Relaxed structures from a DFT study of an adatom of Al on free-standing monolayer 2H-WS2

They can include metastable forms and reference structures, such as a clean host or a free molecule. Learned potentials proposed many of the starting structures, and made any amorphous part.

A slab (AlS72W36, charge -1, net moment 2 μB), relaxed in r2SCAN+rVV10:
109
Lattice="19.0199 0 0 -9.5099 16.4717 0 0 0 19" pbc="T T F"
S -0.003 1.823 7.101
S 3.176 1.829 7.072
S 6.34 1.828 7.062
S 9.51 1.827 7.056
S 12.677 1.829 7.062
S 15.848 1.832 7.069
S -1.589 4.57 7.069
S 1.586 4.564 7.079
S 4.755 4.573 7.061
S 7.924 4.573 7.058
S 11.093 4.573 7.054
S 14.262 4.572 7.065
S -3.171 7.318 7.06
S 0.001 7.314 7.063
S 3.169 7.316 7.062
S 6.34 7.318 7.057
S 9.509 7.317 7.056
S 12.68 7.318 7.055
S -4.756 10.063 7.058
S -1.586 10.063 7.06
S 1.585 10.062 7.058
S 4.755 10.063 7.063
S 7.924 10.061 7.061
S 11.093 10.062 7.064
S -6.347 12.808 7.071
S -3.172 12.81 7.062
S -0.001 12.808 7.058
S 3.175 12.81 7.063
S 6.345 12.809 7.072
S 9.514 12.803 7.068
S -7.929 15.553 7.096
S -4.762 15.56 7.076
S -1.586 15.553 7.058
S 1.584 15.554 7.061
S 4.754 15.557 7.067
S 7.928 15.556 7.108
W 3.172 0.018 8.639
W 6.351 0 8.623
W 9.504 0 8.617
W 12.678 -0.001 8.622
W 15.818 0.021 8.635
W 1.611 2.733 8.641
W 7.929 2.74 8.617
W 11.09 2.747 8.616
W 14.259 2.741 8.626
W 4.765 2.751 8.628
W 17.41 2.755 8.638
W -3.17 5.492 8.623
W -0.011 5.491 8.628
W 3.18 5.491 8.625
W 6.337 5.49 8.618
W 9.512 5.488 8.615
W 12.67 5.492 8.616
W -1.584 8.23 8.619
W 1.584 8.236 8.619
W 4.757 8.228 8.618
W 7.925 8.231 8.617
W 11.097 8.225 8.616
W 14.261 8.234 8.617
W -6.334 10.972 8.622
W -3.174 10.978 8.618
W 0.003 10.978 8.617
W 3.164 10.98 8.619
W 6.344 10.972 8.623
W 9.503 10.972 8.626
W -4.754 13.716 8.627
W -1.585 13.725 8.618
W 1.586 13.718 8.618
W 4.753 13.728 8.627
W 7.941 13.687 8.637
W 11.087 13.704 8.638
W 0.013 -0.001 8.657
S 3.198 1.841 10.205
S 6.351 1.83 10.181
S 9.511 1.828 10.176
S 12.667 1.831 10.18
S 15.827 1.842 10.201
S -0.004 1.867 10.205
S -1.596 4.589 10.19
S 1.59 4.584 10.184
S 4.763 4.581 10.184
S 7.927 4.574 10.174
S 11.091 4.574 10.177
S 14.255 4.579 10.178
S -3.174 7.324 10.177
S 0 7.324 10.18
S 3.171 7.323 10.179
S 6.342 7.317 10.177
S 9.509 7.315 10.175
S 12.679 7.317 10.177
S -4.752 10.059 10.179
S -1.585 10.064 10.175
S 1.583 10.064 10.178
S 4.751 10.06 10.176
S 7.922 10.051 10.183
S 11.096 10.052 10.178
S -6.332 12.793 10.187
S -3.165 12.805 10.18
S 0 12.807 10.176
S 3.167 12.806 10.179
S 6.331 12.795 10.186
S 9.514 12.78 10.204
S -7.889 15.529 10.209
S 7.89 15.535 10.199
S -4.741 15.553 10.183
S -1.58 15.552 10.18
S 1.578 15.553 10.175
S 4.735 15.554 10.189
Al 9.486 16.451 11.946

A slab (AlS72W36, charge -1), relaxed in HSE06:
109
Lattice="18.9535 0 0 -9.4768 16.4142 0 0 0 19" pbc="T T F"
S 3.135 1.811 7.048
S 6.315 1.823 7.021
S 9.474 1.822 7.015
S 12.639 1.826 7.025
S 15.789 1.825 7.024
S -1.577 4.551 7.043
S 1.585 4.569 7.01
S 4.737 4.558 7.021
S 7.899 4.56 7.012
S 11.055 4.559 7.019
S 14.218 4.559 7.022
S -3.156 7.291 7.03
S -0.001 7.291 7.025
S 3.16 7.297 7.02
S 6.316 7.293 7.014
S 9.476 7.293 7.019
S 12.634 7.294 7.027
S -4.74 10.035 7.03
S -1.579 10.032 7.019
S 1.579 10.032 7.019
S 4.738 10.031 7.013
S 7.9 10.031 7.024
S 11.058 10.032 7.021
S -6.324 12.772 7.043
S -3.164 12.768 7.025
S 0 12.766 7.019
S 3.166 12.771 7.024
S 6.333 12.766 7.033
S 9.476 12.761 7.028
S -4.73 15.501 7.012
S -1.578 15.503 7.021
S 1.58 15.502 7.014
S 4.746 15.516 7.033
S 7.901 15.505 7.042
S -0.011 1.807 7.058
S -7.915 15.499 7.056
W 9.484 0 8.574
W 12.621 0 8.579
W 15.801 0.022 8.593
W 4.735 2.734 8.575
W 7.9 2.742 8.572
W 11.048 2.734 8.575
W 14.212 2.749 8.588
W 17.341 2.716 8.604
W 1.56 2.785 8.585
W 0.028 5.47 8.586
W 3.152 5.472 8.577
W 6.325 5.471 8.572
W 9.473 5.468 8.573
W 12.639 5.461 8.578
W 15.785 5.465 8.586
W -4.739 8.206 8.58
W -1.573 8.215 8.58
W 1.576 8.208 8.576
W 4.742 8.213 8.573
W 7.892 8.2 8.574
W 11.05 8.214 8.578
W -3.149 10.945 8.58
W -0.001 10.942 8.576
W 3.165 10.937 8.575
W 6.311 10.928 8.578
W 9.486 10.93 8.587
W 12.625 10.937 8.586
W -4.726 13.701 8.587
W -1.58 13.676 8.577
W 1.577 13.687 8.575
W 4.745 13.682 8.581
W 7.917 13.674 8.592
W 11.027 13.662 8.604
W -6.289 16.374 8.587
W -3.163 16.407 8.578
W 9.457 16.398 8.617
S 3.153 1.823 10.118
S 6.32 1.827 10.128
S 9.472 1.823 10.131
S 12.626 1.824 10.134
S -1.58 4.57 10.141
S 4.743 4.56 10.128
S 7.898 4.56 10.132
S 11.049 4.558 10.131
S 14.209 4.565 10.146
S -3.157 7.297 10.134
S 0.002 7.299 10.137
S 3.164 7.3 10.13
S 6.315 7.291 10.131
S 9.472 7.289 10.131
S 12.632 7.292 10.13
S -4.735 10.031 10.134
S -1.574 10.034 10.138
S 1.58 10.033 10.132
S 4.735 10.027 10.136
S 7.892 10.021 10.134
S 11.058 10.021 10.146
S -6.308 12.76 10.143
S -3.155 12.767 10.138
S 0.001 12.766 10.132
S 3.159 12.767 10.128
S 6.318 12.753 10.135
S -1.573 15.504 10.13
S 1.575 15.501 10.137
S 4.729 15.508 10.135
S -0.011 1.842 10.169
S 15.77 1.83 10.17
S 1.594 4.583 10.159
S 9.47 12.739 10.167
S -7.886 15.483 10.17
S -4.713 15.502 10.159
S 7.863 15.483 10.182
Al 9.358 16.374 11.99

A slab (AlS72W36, charge -2, net moment 1 μB), relaxed in r2SCAN+rVV10:
109
Lattice="19.0199 0 0 -9.5099 16.4717 0 0 0 19" pbc="T T F"
S 0.002 1.869 6.943
S 3.152 1.834 7.108
S 6.33 1.826 7.096
S 9.512 1.826 7.096
S 12.693 1.826 7.095
S 15.872 1.834 7.107
S -1.587 4.539 7.125
S 1.591 4.539 7.125
S 4.757 4.574 7.097
S 7.925 4.571 7.094
S 11.098 4.571 7.093
S 14.267 4.574 7.097
S -3.165 7.318 7.092
S 0.002 7.303 7.101
S 3.168 7.318 7.092
S 6.337 7.317 7.096
S 9.512 7.313 7.094
S 12.686 7.317 7.096
S -4.753 10.063 7.101
S -1.582 10.061 7.099
S 1.586 10.06 7.099
S 4.757 10.063 7.101
S 7.922 10.054 7.102
S 11.101 10.054 7.102
S -6.344 12.809 7.097
S -3.177 12.812 7.104
S 0.002 12.808 7.095
S 3.18 12.812 7.104
S 6.348 12.809 7.097
S 9.512 12.786 7.109
S -4.775 15.561 7.106
S -1.589 15.553 7.098
S 1.593 15.553 7.098
S 4.779 15.561 7.106
S 7.972 15.558 7.15
S -7.968 15.558 7.15
W 3.168 0.021 8.671
W 6.334 0.001 8.66
W 12.689 0.001 8.66
W 15.856 0.021 8.67
W 0.002 0.232 8.669
W -1.495 2.66 8.67
W 1.499 2.659 8.671
W 7.919 2.739 8.654
W 11.104 2.739 8.654
W 4.76 2.756 8.664
W 14.263 2.756 8.663
W 0.002 5.478 8.665
W 3.19 5.501 8.662
W 6.341 5.488 8.656
W 9.512 5.486 8.654
W 12.682 5.488 8.656
W 15.834 5.501 8.661
W -4.746 8.229 8.659
W -1.584 8.227 8.659
W 1.588 8.227 8.66
W 4.749 8.229 8.659
W 7.925 8.22 8.658
W 11.098 8.22 8.658
W -6.332 10.985 8.665
W -3.167 10.976 8.66
W 0.002 10.981 8.658
W 3.171 10.976 8.66
W 6.336 10.985 8.665
W 9.512 10.958 8.666
W -4.768 13.724 8.667
W -1.582 13.721 8.658
W 1.586 13.721 8.658
W 4.772 13.724 8.666
W 7.935 13.66 8.675
W 11.088 13.659 8.675
W 0.002 16.467 8.655
S 3.177 1.842 10.243
S 6.34 1.828 10.222
S 9.512 1.827 10.212
S 12.684 1.828 10.221
S 15.847 1.842 10.242
S -1.588 4.55 10.208
S 1.592 4.549 10.208
S 4.762 4.579 10.224
S 7.927 4.571 10.216
S 11.096 4.57 10.215
S 14.262 4.579 10.223
S -3.165 7.321 10.227
S 0.002 7.309 10.221
S 3.169 7.321 10.228
S 6.339 7.314 10.219
S 9.512 7.309 10.218
S 12.685 7.314 10.219
S 7.921 10.045 10.222
S 11.103 10.045 10.222
S -4.749 10.059 10.221
S -1.58 10.061 10.219
S 1.584 10.061 10.219
S 4.753 10.059 10.221
S -6.331 12.799 10.242
S -3.169 12.81 10.218
S 0.002 12.809 10.22
S 3.173 12.81 10.219
S 6.335 12.799 10.242
S 9.512 12.764 10.241
S -7.944 15.552 10.218
S -4.759 15.56 10.225
S -1.584 15.554 10.216
S 1.588 15.554 10.216
S 4.763 15.561 10.224
S 7.948 15.553 10.217
S 0.001 1.867 10.444
Al 9.511 16.291 12.057

A slab (AlS72W36, charge -2, net moment 1 μB), relaxed in r2SCAN+rVV10:
109
Lattice="19.0199 0 0 -9.5099 16.4717 0 0 0 19" pbc="T T F"
S 9.513 12.776 6.995
S -0.001 1.809 7.087
S 3.163 1.815 7.079
S 6.341 1.827 7.068
S 9.509 1.826 7.061
S 12.677 1.828 7.069
S 15.859 1.819 7.077
S -1.586 4.56 7.078
S 1.583 4.558 7.084
S 4.752 4.569 7.072
S 7.926 4.574 7.067
S 11.093 4.576 7.064
S 14.265 4.569 7.074
S -3.17 7.313 7.073
S 0 7.306 7.072
S 3.168 7.311 7.075
S 6.344 7.317 7.072
S 9.51 7.32 7.069
S 12.678 7.316 7.069
S -4.76 10.064 7.068
S -1.586 10.057 7.07
S 1.585 10.058 7.07
S 4.758 10.065 7.071
S 7.927 10.068 7.071
S 11.088 10.07 7.077
S -6.368 12.82 7.09
S -3.175 12.806 7.067
S -0.002 12.803 7.066
S 3.173 12.804 7.067
S 6.361 12.823 7.09
S -7.93 15.548 7.094
S -1.585 15.549 7.063
S 7.93 15.545 7.105
S -4.752 15.559 7.07
S 1.581 15.551 7.067
S 4.745 15.559 7.067
W 4.757 2.742 8.634
W 7.933 2.74 8.626
W 11.085 2.747 8.625
W 14.268 2.736 8.633
W 17.435 2.735 8.647
W -0.008 5.482 8.64
W 3.174 5.48 8.636
W 6.339 5.484 8.629
W 9.512 5.487 8.627
W 12.674 5.486 8.629
W 15.851 5.482 8.635
W -1.579 8.225 8.631
W 1.578 8.229 8.632
W 4.76 8.231 8.631
W 7.929 8.237 8.631
W 11.096 8.229 8.631
W 14.258 8.234 8.63
W -3.175 10.974 8.629
W 0 10.974 8.628
W 3.168 10.977 8.629
W 6.346 10.975 8.631
W 9.501 11.009 8.64
W 12.68 10.975 8.631
W -4.743 13.737 8.632
W -1.588 13.719 8.627
W 1.587 13.712 8.627
W 4.737 13.744 8.632
W 8.04 13.667 8.636
W 10.985 13.684 8.636
W -6.318 16.466 8.636
W -3.161 16.468 8.628
W -0.006 16.47 8.624
W 3.165 16.468 8.628
W 6.303 16.469 8.633
W 0.009 0.002 8.663
W 1.587 2.722 8.65
S -0.001 1.833 10.234
S 3.184 1.821 10.207
S 6.351 1.826 10.19
S 9.51 1.826 10.187
S 12.668 1.828 10.188
S 15.841 1.822 10.204
S -1.591 4.573 10.206
S 1.586 4.573 10.202
S 4.758 4.571 10.195
S 7.929 4.572 10.188
S 11.091 4.574 10.19
S 14.26 4.57 10.19
S -3.172 7.318 10.19
S -0.001 7.314 10.198
S 3.17 7.316 10.19
S 6.344 7.316 10.188
S 9.51 7.317 10.191
S 12.678 7.314 10.191
S -4.758 10.064 10.191
S -1.586 10.06 10.189
S 1.584 10.061 10.19
S 4.756 10.064 10.189
S 7.921 10.063 10.198
S 11.094 10.065 10.191
S -6.364 12.814 10.176
S -3.17 12.804 10.191
S -0.002 12.805 10.188
S 3.169 12.803 10.192
S 6.358 12.816 10.175
S -7.899 15.537 10.246
S -1.58 15.549 10.188
S 7.902 15.534 10.237
S -4.735 15.556 10.198
S 1.577 15.551 10.185
S 4.73 15.558 10.199
S 9.512 12.781 10.293
Al 9.501 16.153 12.005

A slab (AlS72W36, charge -2, net moment 1 μB), relaxed in r2SCAN+rVV10:
109
Lattice="19.0199 0 0 -9.5099 16.4717 0 0 0 19" pbc="T T F"
S 6.342 1.827 7.046
S 9.512 1.825 7.038
S 12.682 1.827 7.046
S 4.756 4.57 7.049
S 7.927 4.571 7.043
S 11.097 4.571 7.043
S 14.268 4.57 7.049
S -3.167 7.314 7.049
S 0.002 7.31 7.047
S 3.171 7.313 7.05
S 6.343 7.315 7.043
S 9.512 7.317 7.045
S 12.682 7.315 7.043
S -4.755 10.061 7.048
S -1.583 10.058 7.047
S 1.588 10.058 7.047
S 4.759 10.062 7.048
S -3.174 12.807 7.047
S 0.002 12.805 7.045
S 3.179 12.807 7.047
S 9.512 12.792 7.02
S -4.752 15.557 7.049
S -1.582 15.55 7.044
S 1.587 15.55 7.044
S 4.756 15.556 7.049
S 0.003 1.817 7.069
S 3.168 1.826 7.051
S 15.857 1.826 7.052
S -1.582 4.562 7.058
S 1.587 4.562 7.059
S 7.931 10.062 7.051
S 11.093 10.062 7.051
S -6.35 12.809 7.058
S 6.354 12.81 7.059
S -7.926 15.547 7.083
S 7.931 15.547 7.083
W 0.003 0.004 8.637
W 3.195 0.015 8.612
W 9.512 0 8.6
W 15.829 0.013 8.612
W 1.596 2.732 8.624
W 4.757 2.74 8.609
W 7.934 2.739 8.601
W 11.09 2.739 8.601
W 14.267 2.74 8.609
W 17.429 2.734 8.623
W 0.002 5.489 8.614
W 3.174 5.486 8.61
W 6.344 5.489 8.603
W 9.512 5.485 8.601
W 12.68 5.489 8.603
W 15.85 5.486 8.61
W -1.577 8.226 8.606
W 1.582 8.227 8.607
W 4.762 8.227 8.605
W 7.924 8.227 8.605
W 11.1 8.226 8.604
W 14.262 8.228 8.605
W -3.168 10.979 8.605
W 0.002 10.975 8.604
W 3.172 10.979 8.605
W 6.344 10.973 8.608
W 9.512 10.99 8.614
W 12.68 10.973 8.608
W -4.751 13.729 8.609
W -1.586 13.717 8.603
W 1.591 13.717 8.603
W 4.755 13.729 8.61
W 7.98 13.679 8.619
W 11.045 13.679 8.618
W -3.163 16.469 8.604
W 3.168 16.469 8.604
S 0.002 1.844 10.2
S 3.186 1.832 10.184
S 6.352 1.827 10.163
S 9.512 1.825 10.162
S 12.673 1.827 10.163
S 15.838 1.832 10.183
S -1.587 4.577 10.175
S 1.591 4.577 10.175
S 4.763 4.573 10.165
S 7.93 4.57 10.16
S 11.095 4.57 10.16
S 14.262 4.573 10.165
S -3.169 7.318 10.164
S 0.002 7.318 10.171
S 3.173 7.318 10.164
S 6.344 7.313 10.165
S 9.512 7.313 10.161
S 12.681 7.313 10.165
S -4.752 10.059 10.163
S -1.582 10.061 10.162
S 1.587 10.061 10.163
S 4.756 10.059 10.163
S 7.927 10.054 10.167
S 11.098 10.054 10.167
S -6.342 12.8 10.165
S -3.168 12.806 10.163
S 0.002 12.806 10.161
S 3.173 12.806 10.164
S 6.346 12.8 10.165
S 9.513 12.785 10.223
S -7.899 15.53 10.2
S 7.904 15.53 10.2
S -4.737 15.555 10.17
S -1.578 15.551 10.16
S 1.582 15.551 10.16
S 4.741 15.555 10.171
Al 9.517 16.19 11.98

A slab (AlS72W36, charge -2, net moment 3 μB), relaxed in r2SCAN+rVV10:
109
Lattice="19.0199 0 0 -9.5099 16.4717 0 0 0 19" pbc="T T F"
S 3.166 1.828 7.045
S 6.341 1.825 7.039
S 9.511 1.824 7.033
S 12.681 1.824 7.039
S 15.856 1.828 7.045
S 4.755 4.568 7.044
S 7.926 4.569 7.038
S 11.096 4.569 7.038
S 14.267 4.568 7.043
S -3.168 7.312 7.042
S 0.001 7.311 7.041
S 3.17 7.312 7.042
S 6.341 7.314 7.037
S 9.511 7.314 7.037
S 12.68 7.314 7.037
S -4.755 10.06 7.043
S -1.584 10.058 7.042
S 1.586 10.058 7.042
S 4.757 10.06 7.043
S 7.929 10.059 7.045
S 11.092 10.059 7.045
S -6.349 12.807 7.049
S -3.175 12.807 7.042
S 0.001 12.804 7.039
S 3.177 12.807 7.042
S 6.35 12.807 7.05
S 9.511 12.791 7.017
S -1.584 15.549 7.04
S 1.586 15.549 7.04
S -4.755 15.555 7.046
S 4.757 15.555 7.046
S 0.001 1.818 7.053
S -1.583 4.561 7.052
S 1.585 4.561 7.053
S -7.927 15.545 7.076
S 7.93 15.545 7.076
W 0.001 0.015 8.627
W 3.19 0.019 8.606
W 9.511 0.001 8.596
W 15.832 0.017 8.606
W 1.587 2.728 8.617
W 4.758 2.736 8.604
W 7.93 2.735 8.596
W 11.092 2.735 8.596
W 14.264 2.736 8.603
W 17.435 2.729 8.616
W 0 5.492 8.607
W 3.173 5.487 8.604
W 6.342 5.489 8.598
W 9.511 5.486 8.596
W 12.679 5.489 8.597
W 15.849 5.487 8.603
W -1.581 8.224 8.601
W 1.583 8.224 8.601
W 4.759 8.224 8.599
W 7.925 8.222 8.599
W 11.096 8.221 8.598
W 14.263 8.224 8.599
W -3.168 10.98 8.599
W 0.001 10.977 8.598
W 3.17 10.98 8.6
W 6.342 10.974 8.602
W 9.511 10.989 8.607
W 12.679 10.974 8.602
W -4.756 13.723 8.604
W -1.585 13.715 8.598
W 1.587 13.714 8.598
W 4.757 13.723 8.605
W 7.97 13.675 8.611
W 11.052 13.674 8.61
W -3.165 16.47 8.6
W 3.166 16.47 8.6
S 0.001 1.844 10.198
S 3.183 1.834 10.179
S 6.349 1.825 10.159
S 9.511 1.825 10.158
S 12.672 1.825 10.159
S 15.839 1.834 10.177
S -1.588 4.575 10.167
S 1.589 4.575 10.167
S 4.761 4.571 10.159
S 7.928 4.568 10.154
S 11.094 4.568 10.154
S 14.261 4.571 10.158
S -3.17 7.316 10.159
S 0.001 7.318 10.165
S 3.172 7.316 10.16
S 6.342 7.313 10.159
S 9.511 7.311 10.157
S 12.68 7.313 10.159
S -4.753 10.057 10.157
S -1.584 10.059 10.157
S 1.585 10.059 10.157
S 4.755 10.057 10.157
S 7.926 10.052 10.16
S 11.096 10.052 10.16
S -6.342 12.797 10.161
S -3.17 12.805 10.159
S 0.001 12.804 10.158
S 3.171 12.805 10.159
S 6.344 12.797 10.162
S 9.511 12.785 10.211
S -7.904 15.53 10.192
S -1.58 15.549 10.155
S 1.582 15.55 10.155
S 7.906 15.53 10.191
S -4.742 15.554 10.163
S 4.743 15.554 10.163
Al 9.515 16.169 11.983

A slab (AlS72W36, charge +1), relaxed in rev-vdW-DF2:
109
Lattice="19.0394 0 0 -9.5197 16.4886 0 0 0 19" pbc="T T F"
S 6.347 1.833 6.946
S 9.52 1.832 6.941
S 12.693 1.833 6.945
S 4.761 4.579 6.946
S 7.934 4.58 6.94
S 11.106 4.58 6.94
S 14.278 4.58 6.946
S -3.174 7.326 6.944
S 0 7.322 6.947
S 3.174 7.326 6.943
S 6.347 7.327 6.94
S 9.52 7.327 6.94
S 12.692 7.328 6.942
S -4.762 10.076 6.945
S -1.588 10.076 6.943
S 1.587 10.075 6.942
S 4.762 10.076 6.943
S 7.934 10.075 6.945
S 11.105 10.075 6.946
S -3.179 12.827 6.948
S 0 12.826 6.942
S 3.178 12.827 6.945
S -1.588 15.574 6.944
S 1.588 15.574 6.943
S 0 1.826 6.978
S 3.175 1.832 6.956
S 15.865 1.833 6.955
S -1.589 4.574 6.954
S 1.589 4.573 6.955
S -6.353 12.825 6.955
S 6.354 12.825 6.953
S 9.52 12.822 6.955
S -7.939 15.575 6.978
S -4.764 15.577 6.955
S 4.765 15.578 6.953
S 7.939 15.576 6.977
W 3.183 0.013 8.538
W 6.35 0.002 8.524
W 9.52 0.001 8.517
W 12.69 0.002 8.522
W 15.857 0.013 8.536
W 1.603 2.75 8.538
W 7.936 2.75 8.518
W 11.104 2.75 8.517
W 4.767 2.752 8.527
W 14.272 2.752 8.526
W 17.437 2.75 8.538
W 0 5.493 8.528
W 3.178 5.498 8.524
W 6.35 5.497 8.517
W 9.52 5.495 8.515
W 12.69 5.497 8.518
W 15.862 5.498 8.524
W -1.588 8.243 8.519
W 1.588 8.243 8.518
W 4.762 8.243 8.517
W 7.934 8.241 8.517
W 11.105 8.241 8.518
W 14.278 8.243 8.519
W -3.175 10.992 8.52
W 0 10.992 8.517
W 3.174 10.992 8.517
W 6.347 10.988 8.522
W 9.52 10.983 8.527
W 12.692 10.987 8.525
W -4.763 13.742 8.528
W -1.587 13.741 8.519
W 1.587 13.742 8.518
W 4.763 13.742 8.526
W 7.939 13.725 8.536
W 11.1 13.725 8.538
W 0 -0.001 8.555
S 3.194 1.844 10.116
S 6.357 1.835 10.099
S 9.52 1.833 10.093
S 12.683 1.835 10.097
S 15.845 1.844 10.115
S 0 1.863 10.119
S -1.594 4.591 10.105
S 1.594 4.592 10.105
S 4.768 4.587 10.098
S 7.936 4.581 10.092
S 11.103 4.581 10.092
S 14.271 4.586 10.098
S -3.176 7.332 10.096
S 0 7.331 10.095
S 3.176 7.332 10.095
S 6.348 7.327 10.092
S 9.519 7.324 10.092
S 12.691 7.327 10.094
S -4.758 10.072 10.096
S -1.586 10.077 10.093
S 1.587 10.077 10.092
S 4.758 10.073 10.094
S 7.931 10.065 10.098
S 11.107 10.065 10.099
S -6.34 12.812 10.105
S -3.17 12.823 10.096
S 0.001 12.824 10.092
S 3.171 12.823 10.094
S 6.34 12.812 10.103
S 9.519 12.8 10.115
S -7.906 15.556 10.119
S -4.746 15.573 10.105
S -1.582 15.573 10.095
S 1.583 15.572 10.094
S 4.747 15.573 10.103
S 7.905 15.556 10.118
Al -9.518 16.486 12.06

A slab (AlS72W36, net moment 1 μB), relaxed in rev-vdW-DF2:
109
Lattice="19.0394 0 0 -9.5197 16.4886 0 0 0 19" pbc="T T F"
S 9.52 12.821 6.946
S 0.001 1.826 6.973
S 3.167 1.834 6.968
S 6.348 1.835 6.956
S 9.519 1.836 6.95
S 12.691 1.835 6.956
S 15.872 1.835 6.966
S -1.587 4.576 6.965
S 1.586 4.576 6.965
S 4.759 4.583 6.957
S 7.934 4.584 6.953
S 11.105 4.584 6.953
S 14.28 4.584 6.957
S -3.173 7.327 6.96
S -0.001 7.325 6.958
S 3.172 7.327 6.96
S 6.348 7.331 6.957
S 9.519 7.331 6.955
S 12.691 7.331 6.958
S -4.763 10.08 6.959
S -1.587 10.077 6.957
S 1.586 10.077 6.957
S 4.762 10.08 6.958
S 7.936 10.082 6.961
S 11.103 10.082 6.961
S -6.359 12.829 6.967
S -3.18 12.829 6.962
S -0.001 12.826 6.955
S 3.179 12.829 6.961
S 6.358 12.828 6.966
S -7.94 15.575 6.982
S -4.76 15.582 6.959
S -1.587 15.575 6.954
S 1.586 15.576 6.954
S 4.759 15.582 6.958
S 7.941 15.574 6.981
W 3.187 0.007 8.539
W 6.351 0.004 8.533
W 9.519 0.006 8.529
W 12.688 0.004 8.532
W 15.852 0.007 8.537
W -1.584 2.747 8.549
W 1.584 2.747 8.549
W 4.766 2.754 8.536
W 7.937 2.751 8.529
W 11.102 2.751 8.529
W 14.273 2.754 8.536
W -0.001 5.498 8.541
W 3.175 5.496 8.537
W 6.348 5.497 8.531
W 9.519 5.499 8.53
W 12.691 5.496 8.531
W 15.864 5.496 8.537
W -4.762 8.247 8.533
W -1.585 8.245 8.534
W 1.583 8.244 8.534
W 4.761 8.247 8.533
W 7.936 8.245 8.533
W 11.102 8.245 8.533
W -3.174 10.992 8.534
W 0 10.995 8.532
W 3.173 10.992 8.533
W 6.347 10.992 8.537
W 9.519 11.001 8.543
W 12.691 10.992 8.537
W -1.585 13.743 8.532
W 1.584 13.743 8.531
W 7.963 13.721 8.545
W 11.075 13.721 8.546
W -4.766 13.753 8.538
W 4.766 13.753 8.536
W 0 0.009 8.563
S 3.185 1.84 10.12
S 6.356 1.836 10.109
S 9.52 1.836 10.108
S 12.684 1.835 10.108
S 15.855 1.839 10.119
S 0 1.85 10.144
S -1.591 4.59 10.121
S 1.59 4.59 10.121
S 4.764 4.586 10.111
S 7.936 4.583 10.107
S 11.103 4.583 10.107
S 14.275 4.585 10.111
S -3.174 7.331 10.109
S -0.001 7.332 10.114
S 3.173 7.331 10.109
S 6.348 7.329 10.107
S 9.519 7.328 10.109
S 12.69 7.329 10.107
S -4.759 10.077 10.11
S -1.585 10.079 10.109
S 1.585 10.079 10.109
S 4.758 10.077 10.11
S 7.931 10.074 10.114
S 11.107 10.074 10.115
S -6.351 12.82 10.114
S -3.174 12.828 10.107
S 0 12.827 10.108
S 3.174 12.828 10.106
S 6.349 12.821 10.113
S -7.914 15.56 10.139
S -4.746 15.58 10.117
S -1.583 15.576 10.108
S 1.583 15.576 10.107
S 4.746 15.58 10.115
S 7.914 15.56 10.137
S 9.519 12.814 10.15
Al 9.517 16.248 12.054
